Relaxed structures from a DFT study of interstitial H in amorphous In-Sn-Zn oxide (In:Sn:Zn = 3:1:2)

They can include metastable forms and reference structures, such as a clean host or a free molecule. Learned potentials proposed many of the starting structures, and made any amorphous part.

A periodic cell (HIn30O85Sn10Zn20, charge +1), relaxed in HSE06:
146
Lattice="12.2567 0 0 0 12.2567 0 0 0 12.2567" pbc="T T T"
O 7.704 9.147 0.013
Zn 2.602 3.306 0.21
O 7.73 3.495 0.211
O 9.591 6.056 0.171
O 9.365 0.968 0.335
Zn 7.803 7.153 0.335
In 11.566 10.346 0.285
O 11.027 3.428 0.604
O 6.01 6.391 0.699
O 0.151 0.001 0.93
O 0.958 9.033 0.961
O 0.023 6.35 1.065
Sn 7.605 1.452 1.169
Sn 9.303 4.337 1.253
Sn 6.053 4.362 1.315
In 4.851 9.806 1.271
O 3.856 0.793 1.608
O 2.855 6.454 1.618
Zn 10.418 7.426 1.567
O 10.301 9.654 1.708
In 10.84 1.209 1.822
In 8.139 9.79 1.943
In 2.06 11.946 1.864
O 1.908 3.505 2.014
In 0.074 4.422 2.007
O 6.217 2.544 2.288
O 7.74 5.025 2.259
Sn 1.245 7.525 2.292
O 8.577 7.633 2.255
O 3.191 10.302 2.343
O 7.596 12.028 2.276
O 9.115 2.497 2.493
Zn 5.822 6.991 2.631
O 6.11 8.992 2.644
O 5.104 5.134 2.9
O 10.429 4.926 2.968
In 3.117 4.865 3.191
O 11.608 7.835 3.228
O 11.731 2.541 3.348
In 4.754 1.283 3.378
O 10.536 12.057 3.511
O 1.044 5.663 3.631
O 1.659 0.553 3.734
Zn 8.291 6.26 3.709
In 10.853 9.81 3.772
Zn 1.529 2.47 3.919
O 2.302 8.087 3.925
O 8.438 10.111 4.033
O 3.57 2.866 4.1
In 8.411 0.011 4.28
Sn 9.979 3.2 4.268
In 3.146 10.011 4.331
O 0.59 10.284 4.408
In 11.316 6.224 4.527
O 6.563 6.911 4.483
Zn 12.213 12.243 4.515
Zn 6.76 3.153 4.584
O 6.531 1.208 4.657
O 4.264 11.94 4.66
O 8.302 4.264 4.836
In 6.791 8.983 4.797
O 9.468 6.844 5.3
O 4.758 9.051 5.329
O 9.293 1.674 5.385
O 3.514 5.455 5.374
In 2.077 6.887 5.569
O 10.865 4.348 5.699
Zn 2.509 0.229 5.796
O 1.505 3.104 5.866
O 10.689 9.709 5.898
In 5.501 6.018 5.997
O 5.588 3.847 6.065
In 3.558 3.314 6.227
In 5.556 0.27 6.334
O 0.164 6.473 6.288
O 0.573 0.007 6.382
O 2.667 10.537 6.356
In 0.619 10.011 6.537
O 8.166 11.8 6.507
In 8.971 5.238 6.647
O 7.565 8.739 6.68
O 3.774 1.298 6.848
In 0.347 4.416 6.893
In 9.564 8.274 6.978
Zn 9.977 11.075 7.039
O 2.402 8.122 7.175
Sn 4.094 9.324 7.223
Sn 8.742 1.362 7.412
O 7.019 5.566 7.485
O 6.713 1.536 7.626
O 4.893 7.342 7.589
O 5.445 10.803 7.568
O 10.502 0.491 7.744
O 8.912 3.405 7.718
Zn 6.516 3.569 7.777
Zn 7.37 10.313 7.825
In 0.126 1.178 8.095
O 9.813 6.539 8.124
O 12.092 8.892 8.101
O 1.701 5.622 8.248
Zn 0.117 6.996 8.341
O 9.376 9.841 8.505
O 0.132 3.226 8.583
H 9.283 3.567 8.628
O 3.545 3.34 8.735
Zn 3.429 1.335 8.826
In 3.126 7.056 8.936
O 1.754 0.405 9.015
In 6.427 6.862 9.059
O 3.726 9.284 9.258
Zn 1.883 4.034 9.396
O 8.701 1.434 9.497
O 6.819 8.794 9.602
O 6.362 3.304 9.696
Zn 11.218 9.602 9.654
O 7.284 11.252 9.79
O 4.728 0.297 9.901
In 6.706 1.108 9.865
O 11.77 6.158 10.02
O 9.756 4.222 10.116
O 4.66 6.063 10.057
In 5.344 10.327 10.078
Zn 4.672 4.059 10.215
Sn 9.806 6.304 10.228
O 11.706 1.308 10.478
O 7.789 6.102 10.46
Sn 8.473 9.705 10.494
Zn 7.861 4.064 10.585
O 9.943 8.271 10.622
Zn 9.878 0.534 10.716
In 11.551 3.379 10.702
O 0.48 10.327 10.779
O 2.198 7.227 10.852
In 1.194 0.241 10.988
O 10.081 10.865 11.033
O 1.212 4.176 11.238
O 2.805 1.723 11.416
Zn 0.721 6.151 11.508
In 2.217 9.293 11.463
Sn 4.337 0.499 11.935
O 6.22 1.357 11.957
O 4.122 8.63 12.048
O 2.668 11.375 12.023
In 4.036 6.548 12.095
O 5.424 11.061 12.059
O 4.42 4.245 12.249

A periodic cell (HIn30O85Sn10Zn20, charge +1), relaxed in r2SCAN:
146
Lattice="12.2567 0 0 0 12.2567 0 0 0 12.2567" pbc="T T T"
O 7.628 9.125 0.064
Zn 2.609 3.272 0.22
O 7.73 3.466 0.194
O 9.616 6.122 0.252
In 11.569 10.339 0.306
O 9.318 0.947 0.395
Zn 7.793 7.129 0.396
O 11.066 3.361 0.667
O 5.98 6.421 0.741
O 0.988 9.065 0.947
O 0.15 12.247 0.944
O 0.065 6.34 1.089
Sn 7.565 1.452 1.197
Sn 9.315 4.323 1.218
In 4.943 9.746 1.226
Sn 6.055 4.368 1.299
O 3.801 0.845 1.597
O 2.886 6.476 1.645
Zn 10.382 7.446 1.612
O 10.278 9.597 1.702
In 10.867 1.252 1.802
In 2.062 11.878 1.824
O 1.939 3.495 2.019
In 0.1 4.423 2.042
In 8.119 9.802 1.979
O 7.748 5.036 2.223
O 6.193 2.553 2.315
Sn 1.258 7.557 2.292
O 8.539 7.64 2.349
O 3.246 10.253 2.275
O 7.53 12.015 2.313
O 9.12 2.489 2.522
Zn 5.82 6.977 2.685
O 6.097 8.982 2.718
O 5.123 5.094 2.946
O 10.437 4.923 2.979
In 3.122 4.859 3.218
O 11.609 7.817 3.232
In 4.754 1.309 3.372
O 11.791 2.551 3.396
O 10.521 12.055 3.444
O 1.704 0.505 3.717
O 1.062 5.636 3.705
Zn 8.285 6.203 3.749
In 10.796 9.785 3.784
Zn 1.512 2.423 3.911
O 2.357 8.066 3.924
O 8.484 10.125 4.07
O 3.475 2.838 4.187
In 8.444 0.039 4.291
Sn 9.992 3.217 4.278
In 3.313 9.94 4.263
O 0.569 10.216 4.305
Zn 12.215 12.164 4.382
O 6.568 6.876 4.523
Zn 6.766 3.193 4.622
In 11.287 6.226 4.551
O 4.352 11.899 4.595
O 6.57 1.243 4.698
O 8.31 4.306 4.801
In 6.878 8.935 4.856
O 9.421 1.649 5.399
O 3.47 5.403 5.446
O 9.46 6.872 5.362
O 4.823 8.981 5.362
Zn 2.551 0.157 5.614
In 2.056 6.878 5.573
O 10.867 4.354 5.741
O 10.708 9.802 5.93
In 5.467 6.016 6.039
O 1.387 2.914 6.112
O 5.577 3.828 6.091
O 0.556 12.167 6.237
In 5.533 0.261 6.335
In 3.536 3.295 6.325
O 0.134 6.527 6.322
O 2.702 10.52 6.255
In 0.653 9.929 6.46
O 8.316 11.859 6.583
In 8.961 5.226 6.723
O 3.7 1.228 6.811
O 7.644 8.803 6.754
In 0.309 4.495 6.973
In 9.657 8.31 7.052
Zn 10.086 11.168 7.133
O 2.351 8.159 7.168
Sn 4.09 9.33 7.229
Sn 8.702 1.488 7.396
O 6.983 5.643 7.494
In 0.532 1.438 7.607
O 8.591 3.428 7.644
O 4.855 7.369 7.637
O 5.465 10.788 7.573
O 6.637 1.444 7.681
O 10.705 0.706 7.827
Zn 6.576 3.574 7.775
Zn 7.42 10.394 7.856
O 12.024 8.872 8.066
O 9.835 6.538 8.185
O 1.711 5.621 8.264
Zn 0.106 7.016 8.391
O 0.151 3.252 8.647
O 9.448 9.94 8.566
O 3.543 3.316 8.688
H 10.702 0.778 8.806
Zn 3.47 1.295 8.824
O 1.737 0.456 8.919
In 3.114 7.067 8.948
In 6.433 6.843 9.112
O 3.648 9.322 9.269
Zn 1.918 4.038 9.44
O 8.746 1.352 9.478
O 6.813 8.781 9.643
O 6.351 3.274 9.704
Zn 11.215 9.595 9.666
O 7.276 11.236 9.815
O 4.714 0.253 9.896
In 6.703 1.082 9.861
O 4.642 6.03 10.064
O 11.798 6.212 10.056
In 5.324 10.29 10.111
Zn 4.678 4.036 10.215
Sn 9.817 6.299 10.294
O 9.813 4.258 10.384
Zn 7.94 3.961 10.469
O 7.789 6.064 10.517
O 11.603 1.244 10.57
Sn 8.454 9.694 10.551
In 11.579 3.311 10.717
O 9.938 8.284 10.653
O 0.456 10.328 10.745
In 1.148 0.242 10.884
Zn 9.79 0.503 10.851
O 2.195 7.224 10.872
O 10.037 10.859 11.134
O 2.797 1.747 11.338
O 1.233 4.174 11.263
In 2.236 9.313 11.405
Zn 0.731 6.137 11.539
Sn 4.312 0.511 11.926
O 4.183 8.646 11.946
O 6.195 1.38 11.955
O 2.645 11.394 11.962
In 4.024 6.546 12.094
O 5.444 11.094 12.075
O 4.413 4.234 12.249

A periodic cell (HIn30O85Sn10Zn20, charge +1), relaxed in HSE06:
146
Lattice="12.2567 0 0 0 12.2567 0 0 0 12.2567" pbc="T T T"
O 7.663 9.135 0.06
Zn 2.61 3.283 0.209
O 7.731 3.475 0.204
O 9.601 6.108 0.251
In 11.562 10.351 0.33
O 9.325 0.965 0.401
Zn 7.798 7.137 0.395
O 11.048 3.38 0.674
O 5.989 6.403 0.726
O 0.963 9.041 0.974
O 0.137 12.237 0.988
O 0.061 6.329 1.088
Sn 7.568 1.454 1.19
Sn 9.306 4.326 1.235
In 4.907 9.762 1.244
Sn 6.056 4.362 1.302
O 3.832 0.819 1.596
O 2.868 6.467 1.638
Zn 10.376 7.434 1.622
O 10.281 9.605 1.724
In 10.853 1.248 1.822
In 2.07 11.908 1.822
O 1.926 3.502 2.016
In 0.088 4.424 2.035
In 8.124 9.793 1.977
O 7.74 5.029 2.232
O 6.177 2.534 2.266
Sn 1.243 7.529 2.3
O 8.532 7.638 2.349
O 3.227 10.277 2.296
O 7.558 12.028 2.308
O 9.12 2.503 2.524
Zn 5.836 6.97 2.667
O 6.097 8.987 2.691
O 5.103 5.097 2.916
O 10.437 4.924 2.988
In 3.115 4.863 3.204
O 11.603 7.805 3.243
In 4.754 1.323 3.369
O 11.775 2.551 3.393
O 10.514 12.052 3.464
O 1.693 0.511 3.71
O 1.06 5.635 3.687
Zn 8.281 6.2 3.761
In 10.795 9.776 3.798
Zn 1.513 2.428 3.886
O 2.33 8.069 3.922
O 8.46 10.124 4.062
O 3.475 2.846 4.18
In 8.444 0.033 4.28
Sn 9.994 3.223 4.276
In 3.283 9.944 4.27
O 0.546 10.216 4.34
Zn 12.219 12.162 4.389
O 6.552 6.881 4.521
In 11.293 6.22 4.559
O 4.331 11.921 4.595
O 6.553 1.237 4.693
Zn 6.797 3.166 4.711
O 8.321 4.302 4.813
In 6.853 8.939 4.832
O 4.812 9.003 5.341
O 9.386 1.663 5.378
O 3.477 5.407 5.434
O 9.466 6.848 5.366
Zn 2.552 0.16 5.621
In 2.073 6.882 5.57
O 10.878 4.348 5.74
O 10.695 9.761 5.941
In 5.475 6.01 6.042
O 1.396 2.926 6.133
O 5.566 3.834 6.12
O 0.566 12.182 6.25
In 5.513 0.271 6.33
In 3.531 3.299 6.314
O 0.158 6.513 6.309
O 2.699 10.508 6.257
In 0.65 9.956 6.471
O 8.329 11.861 6.568
In 8.975 5.212 6.73
O 7.616 8.817 6.723
O 3.701 1.245 6.815
In 0.315 4.5 6.977
In 9.598 8.298 7.03
Zn 10.077 11.146 7.132
O 2.39 8.14 7.162
Sn 4.104 9.322 7.215
Sn 8.698 1.475 7.377
O 6.997 5.645 7.488
O 5.463 10.793 7.537
In 0.528 1.447 7.618
O 8.594 3.409 7.62
O 4.874 7.362 7.619
O 6.646 1.431 7.67
O 10.704 0.705 7.802
Zn 6.592 3.573 7.792
Zn 7.413 10.403 7.842
O 12.106 8.929 8.098
O 9.831 6.55 8.168
O 1.716 5.64 8.268
Zn 0.135 7.055 8.377
O 0.141 3.257 8.642
O 9.44 9.913 8.555
O 3.544 3.329 8.706
H 10.648 0.778 8.771
Zn 3.474 1.31 8.832
O 1.732 0.487 8.932
In 3.133 7.081 8.95
In 6.438 6.848 9.1
O 3.701 9.308 9.244
O 8.761 1.305 9.448
Zn 1.904 4.05 9.427
O 6.374 3.261 9.714
O 6.816 8.774 9.651
Zn 11.217 9.584 9.682
In 6.719 1.072 9.849
O 7.273 11.221 9.805
O 4.726 0.26 9.899
O 11.796 6.264 10.045
O 4.654 6.047 10.065
In 5.333 10.292 10.099
Zn 4.702 4.047 10.21
Sn 9.825 6.302 10.275
O 9.837 4.269 10.36
Zn 7.951 3.985 10.492
O 7.808 6.062 10.477
Sn 8.456 9.689 10.541
O 11.627 1.25 10.608
O 9.921 8.276 10.64
In 11.578 3.305 10.729
O 0.456 10.327 10.79
In 1.161 0.233 10.884
Zn 9.813 0.5 10.862
O 2.206 7.233 10.866
O 10.039 10.845 11.13
O 1.218 4.172 11.255
O 2.805 1.726 11.368
Zn 0.731 6.142 11.525
In 2.209 9.298 11.471
Sn 4.326 0.502 11.923
O 6.224 1.331 11.942
O 4.14 8.633 12.003
O 2.637 11.392 11.975
In 4.03 6.544 12.101
O 5.412 11.064 12.062
O 4.422 4.24 12.246

A periodic cell (HIn30O85Sn10Zn20, charge -1), relaxed in r2SCAN:
146
Lattice="12.2567 0 0 0 12.2567 0 0 0 12.2567" pbc="T T T"
O 7.625 9.176 0.006
O 7.774 3.421 0.121
Zn 2.619 3.291 0.218
O 9.327 0.919 0.327
O 9.675 6.139 0.254
Zn 7.765 7.153 0.303
In 11.533 10.342 0.25
O 11.1 3.392 0.651
O 5.971 6.428 0.737
O 0.96 9.089 0.944
O 0.136 12.224 0.953
Sn 7.569 1.431 1.12
O 0.128 6.341 1.113
Sn 6.101 4.332 1.212
Sn 9.34 4.319 1.151
In 4.925 9.747 1.235
O 3.748 0.833 1.629
Zn 10.367 7.453 1.608
O 2.967 6.599 1.705
O 10.252 9.62 1.659
In 10.85 1.253 1.762
In 8.095 9.81 1.933
In 2.015 11.856 1.883
O 1.982 3.54 2.014
In 0.119 4.424 2.064
O 6.17 2.495 2.189
O 7.781 5.021 2.15
Sn 1.253 7.6 2.315
O 8.514 7.651 2.291
O 3.223 10.23 2.274
O 7.525 12.015 2.279
O 9.129 2.494 2.476
Zn 5.809 6.911 2.687
O 6.087 8.97 2.699
O 5.2 4.976 2.875
O 10.43 4.941 2.972
In 3.183 4.893 3.185
O 11.563 7.817 3.214
O 11.784 2.568 3.347
In 4.722 1.369 3.374
O 10.489 12.095 3.441
O 1.071 5.649 3.709
Zn 8.328 6.192 3.691
O 1.671 0.479 3.779
In 10.745 9.799 3.751
Zn 1.454 2.397 4.013
O 2.196 8.204 3.985
O 8.473 10.138 4.019
O 3.424 2.876 4.237
Sn 9.978 3.229 4.242
In 8.409 0.071 4.261
In 3.352 9.977 4.271
O 0.478 10.252 4.26
O 6.639 6.883 4.473
Zn 12.157 12.169 4.458
In 11.323 6.221 4.563
O 4.36 11.921 4.578
O 6.517 1.329 4.669
Zn 6.728 3.26 4.702
O 8.298 4.336 4.79
In 6.896 8.939 4.811
O 3.756 5.874 4.997
O 9.333 1.691 5.359
O 9.493 6.851 5.366
O 4.853 9.014 5.363
In 2.101 6.859 5.558
Zn 2.434 0.181 5.735
O 10.891 4.321 5.724
O 10.649 9.769 5.896
In 5.525 6.1 6.037
O 1.176 2.503 6.084
O 5.493 3.891 6.137
O 2.682 10.522 6.236
In 5.557 0.244 6.301
O 0.192 6.44 6.328
O 0.451 12.022 6.333
In 3.474 3.217 6.387
H 2.388 4.683 6.45
In 0.618 9.853 6.407
O 8.195 11.848 6.499
In 9.009 5.21 6.725
O 7.63 8.756 6.716
O 3.72 1.185 6.845
In 0.469 4.358 6.846
In 9.652 8.294 7.053
Zn 10.053 11.185 7.05
O 2.347 8.168 7.154
Sn 4.077 9.341 7.225
Sn 8.718 1.469 7.411
O 7.019 5.673 7.497
O 5.445 10.797 7.572
In 0.209 1.308 7.735
O 6.639 1.451 7.662
O 8.576 3.427 7.651
O 4.858 7.396 7.656
O 10.491 0.62 7.831
Zn 6.554 3.604 7.768
Zn 7.384 10.348 7.818
O 11.954 8.787 8.018
O 9.848 6.527 8.208
O 1.653 5.711 8.447
Zn 0.029 6.914 8.395
O 9.394 9.93 8.522
O 0.162 3.279 8.625
Zn 3.373 1.262 8.842
O 3.543 3.267 8.763
O 1.642 0.453 8.936
In 3.096 7.112 8.975
In 6.44 6.859 9.128
O 3.62 9.339 9.268
Zn 1.926 4.054 9.43
O 8.621 1.549 9.607
O 6.804 8.836 9.576
Zn 11.222 9.619 9.603
O 6.347 3.296 9.68
In 6.581 1.049 9.81
O 7.259 11.272 9.796
O 4.623 0.194 9.912
O 4.645 6.063 10.067
O 11.752 6.181 10.131
Zn 4.694 4.061 10.215
In 5.31 10.267 10.157
Zn 8.154 3.454 10.29
Sn 9.78 6.331 10.334
O 9.81 4.289 10.415
Sn 8.471 9.734 10.497
O 7.786 6.301 10.613
Zn 9.874 0.575 10.699
O 11.66 1.36 10.693
In 11.634 3.421 10.697
O 9.976 8.339 10.652
O 0.458 10.332 10.719
In 1.137 0.264 10.925
O 2.214 7.26 10.938
O 10.061 10.923 11.032
O 1.282 4.217 11.278
O 2.779 1.741 11.366
In 2.228 9.337 11.423
Zn 0.747 6.164 11.552
O 6.148 1.392 11.905
O 4.227 8.692 11.892
Sn 4.281 0.508 11.96
O 2.626 11.392 11.998
In 4.033 6.576 12.1
O 5.45 11.119 12.114
O 4.415 4.251 12.219

A periodic cell (HIn30O85Sn10Zn20, charge -1), relaxed in HSE06:
146
Lattice="12.2567 0 0 0 12.2567 0 0 0 12.2567" pbc="T T T"
O 7.659 9.183 0.003
O 7.772 3.427 0.134
Zn 2.615 3.305 0.205
O 9.641 6.119 0.239
Zn 7.767 7.155 0.248
O 9.329 0.934 0.35
In 11.522 10.359 0.28
O 11.071 3.414 0.649
O 5.987 6.414 0.702
O 0.934 9.072 0.982
O 0.122 12.219 0.988
Sn 7.57 1.435 1.133
O 0.091 6.339 1.106
Sn 6.092 4.332 1.218
Sn 9.322 4.323 1.17
In 4.903 9.768 1.25
O 3.784 0.815 1.624
Zn 10.358 7.429 1.613
O 2.908 6.559 1.667
O 10.26 9.621 1.688
In 10.836 1.245 1.788
In 8.108 9.788 1.936
In 2.028 11.895 1.867
O 1.959 3.544 2.009
In 0.101 4.425 2.046
O 6.155 2.494 2.169
O 7.762 5.011 2.165
Sn 1.228 7.563 2.319
O 8.509 7.64 2.294
O 3.22 10.271 2.291
O 7.552 12.027 2.285
O 9.123 2.506 2.48
Zn 5.875 6.918 2.647
O 6.101 8.982 2.669
O 5.16 5.021 2.829
O 10.421 4.943 2.976
In 3.165 4.9 3.169
O 11.558 7.803 3.231
O 11.759 2.572 3.333
In 4.719 1.381 3.374
O 10.494 12.08 3.466
O 1.054 5.649 3.684
Zn 8.328 6.187 3.708
O 1.65 0.481 3.755
In 10.755 9.78 3.773
Zn 1.443 2.397 3.996
O 2.217 8.173 3.955
O 8.458 10.127 4.017
O 3.422 2.879 4.224
Sn 9.976 3.233 4.239
In 8.419 0.051 4.264
In 3.295 9.988 4.276
O 0.484 10.218 4.31
O 6.624 6.89 4.474
Zn 12.172 12.143 4.466
In 11.325 6.21 4.569
O 4.306 11.96 4.594
O 6.5 1.295 4.67
Zn 6.793 3.194 4.799
O 8.309 4.334 4.801
In 6.874 8.941 4.798
O 3.722 5.802 5.036
O 9.293 1.707 5.335
O 4.838 9.049 5.327
O 9.501 6.837 5.372
In 2.113 6.872 5.554
Zn 2.446 0.188 5.731
O 10.89 4.318 5.716
O 10.647 9.748 5.91
In 5.521 6.074 6.02
O 1.144 2.502 6.057
O 5.504 3.876 6.151
O 2.688 10.52 6.247
In 5.521 0.264 6.308
O 0.221 6.408 6.312
O 0.468 12.021 6.344
In 3.482 3.234 6.359
In 0.628 9.869 6.44
O 8.234 11.855 6.5
H 2.393 4.651 6.553
In 9.013 5.208 6.73
O 7.617 8.779 6.695
In 0.46 4.341 6.832
O 3.709 1.222 6.857
In 9.615 8.296 7.04
O 2.375 8.169 7.136
Zn 10.068 11.181 7.067
Sn 4.098 9.335 7.199
Sn 8.726 1.463 7.404
O 7.019 5.674 7.483
O 5.451 10.803 7.533
O 8.575 3.414 7.618
O 4.872 7.39 7.619
In 0.223 1.318 7.72
O 6.656 1.431 7.658
O 10.508 0.647 7.795
Zn 6.569 3.603 7.788
Zn 7.395 10.376 7.798
O 12.007 8.82 8.04
O 9.838 6.543 8.187
Zn 0.063 6.939 8.384
O 1.679 5.753 8.452
O 9.397 9.92 8.52
O 0.168 3.285 8.614
O 3.549 3.288 8.803
O 1.635 0.483 8.945
Zn 3.369 1.299 8.862
In 3.12 7.14 8.98
In 6.444 6.874 9.101
O 3.68 9.326 9.231
Zn 1.918 4.087 9.412
O 8.634 1.538 9.6
O 6.803 8.837 9.588
Zn 11.227 9.588 9.631
O 6.368 3.283 9.693
In 6.599 1.049 9.809
O 7.262 11.268 9.783
O 4.637 0.214 9.911
O 4.66 6.093 10.067
O 11.748 6.236 10.12
In 5.319 10.285 10.126
Zn 4.722 4.083 10.215
Zn 8.177 3.445 10.313
Sn 9.785 6.329 10.309
O 9.838 4.293 10.361
Sn 8.47 9.732 10.487
O 7.8 6.299 10.559
O 9.952 8.33 10.639
Zn 9.879 0.572 10.725
O 11.672 1.354 10.721
In 11.633 3.403 10.7
O 0.453 10.324 10.766
In 1.143 0.253 10.92
O 2.217 7.275 10.935
O 10.053 10.911 11.048
O 1.26 4.217 11.268
O 2.778 1.719 11.399
Zn 0.743 6.171 11.54
In 2.199 9.321 11.508
O 6.174 1.345 11.909
Sn 4.292 0.502 11.953
O 4.178 8.681 11.957
O 2.615 11.393 12.004
In 4.036 6.577 12.105
O 5.414 11.089 12.086
O 4.423 4.255 12.217

A periodic cell (HIn30O85Sn10Zn20, charge -1), relaxed in r2SCAN:
146
Lattice="12.2567 0 0 0 12.2567 0 0 0 12.2567" pbc="T T T"
Zn 2.655 3.292 0.229
O 7.801 3.431 0.152
O 9.673 6.141 0.243
In 11.539 10.333 0.243
Zn 7.781 7.17 0.278
O 9.437 0.908 0.356
O 11.122 3.422 0.631
O 5.997 6.412 0.706
O 0.141 0.009 0.855
O 0.952 9.033 0.905
Sn 7.66 1.452 1.135
O 0.099 6.328 1.102
Sn 9.363 4.342 1.173
Sn 6.11 4.344 1.257
In 4.794 9.809 1.302
O 3.795 0.862 1.6
Zn 10.379 7.469 1.6
O 2.946 6.496 1.651
O 10.284 9.66 1.695
In 2.012 11.965 1.839
In 10.899 1.192 1.88
In 8.108 9.811 1.94
O 1.983 3.494 2.04
In 0.13 4.413 2.084
O 7.793 5.022 2.185
O 6.261 2.522 2.257
Sn 1.283 7.553 2.3
O 8.522 7.652 2.273
O 3.117 10.311 2.335
O 7.588 12.04 2.285
O 9.162 2.48 2.481
Zn 5.821 6.975 2.629
O 6.087 8.995 2.636
O 5.189 5.069 2.898
O 10.45 4.946 2.976
In 3.192 4.829 3.231
O 11.587 7.848 3.209
In 4.868 1.218 3.342
O 11.78 2.576 3.361
O 1.093 5.742 3.632
O 10.612 12.015 3.568
O 1.56 0.509 3.701
Zn 8.271 6.234 3.708
In 10.833 9.803 3.789
Zn 1.627 2.396 3.948
O 2.345 8.149 3.911
O 8.429 10.119 4.035
O 3.692 2.786 4.105
In 8.447 0.021 4.309
Sn 9.989 3.217 4.254
O 0.659 10.19 4.433
In 3.048 10.182 4.374
In 11.286 6.255 4.543
O 6.563 6.953 4.465
O 4.558 11.772 4.507
Zn 6.746 3.211 4.577
O 6.607 1.271 4.717
Zn 0.05 12.106 4.702
O 8.303 4.297 4.779
In 6.707 9.053 4.775
O 3.641 5.528 5.32
O 9.417 6.793 5.338
O 4.668 9.053 5.319
O 9.422 1.656 5.389
In 2.095 6.842 5.49
O 1.663 3.598 5.553
O 10.864 4.336 5.736
O 10.683 9.54 5.89
In 5.551 6.095 6.039
O 5.631 3.878 6.108
In 3.616 3.306 6.215
In 5.452 0.248 6.294
O 0.164 6.517 6.275
O 2.65 10.677 6.447
In 0.633 9.659 6.54
O 8.335 11.785 6.499
H 0.978 1.681 6.629
In 8.998 5.155 6.721
O 7.467 8.791 6.679
O 0.027 11.721 6.668
Zn 2.07 0.212 6.843
O 3.724 1.296 6.915
In 0.377 4.417 6.873
In 9.449 8.245 6.979
Zn 10.249 11.13 7.035
O 2.355 8.193 7.061
Sn 4.086 9.366 7.219
Sn 8.689 1.415 7.391
O 7.042 5.687 7.509
O 8.58 3.375 7.649
O 4.843 7.395 7.639
O 5.453 10.808 7.594
O 6.646 1.369 7.669
Zn 6.58 3.568 7.775
Zn 7.429 10.43 7.772
O 10.32 0.529 8.088
In 12.203 1.287 8.18
O 1.699 5.671 8.238
O 9.883 6.523 8.173
O 12.127 8.748 8.227
Zn 12.218 6.862 8.384
O 9.392 9.839 8.478
O 0.14 3.372 8.649
O 3.561 3.407 8.723
O 1.75 0.443 8.919
In 3.074 7.113 8.918
Zn 3.443 1.464 8.967
In 6.422 6.86 9.129
O 3.627 9.324 9.269
Zn 1.928 4.126 9.416
O 6.795 8.815 9.612
Zn 11.216 9.627 9.622
O 8.597 1.604 9.712
O 6.331 3.287 9.676
In 6.614 1.036 9.834
O 7.291 11.256 9.769
O 4.651 0.225 9.918
O 4.624 6.087 10.065
O 11.77 6.062 10.117
In 5.331 10.271 10.134
Zn 4.717 4.103 10.224
Zn 8.127 3.463 10.342
Sn 9.786 6.319 10.319
O 9.793 4.288 10.389
O 11.745 1.386 10.453
Sn 8.489 9.707 10.466
O 7.793 6.297 10.589
Zn 9.896 0.584 10.69
In 11.641 3.504 10.735
O 10.012 8.312 10.667
O 0.486 10.383 10.731
In 1.193 0.242 10.945
O 2.191 7.249 10.857
O 10.094 10.913 10.977
O 2.82 1.747 11.334
O 1.337 4.229 11.275
In 2.222 9.322 11.394
Zn 0.75 6.187 11.567
O 6.206 1.367 11.949
Sn 4.336 0.5 11.957
O 4.165 8.677 11.974
O 2.675 11.391 12.001
In 4.037 6.57 12.095
O 5.454 11.074 12.112
O 4.448 4.228 12.236
O 7.705 9.18 12.253
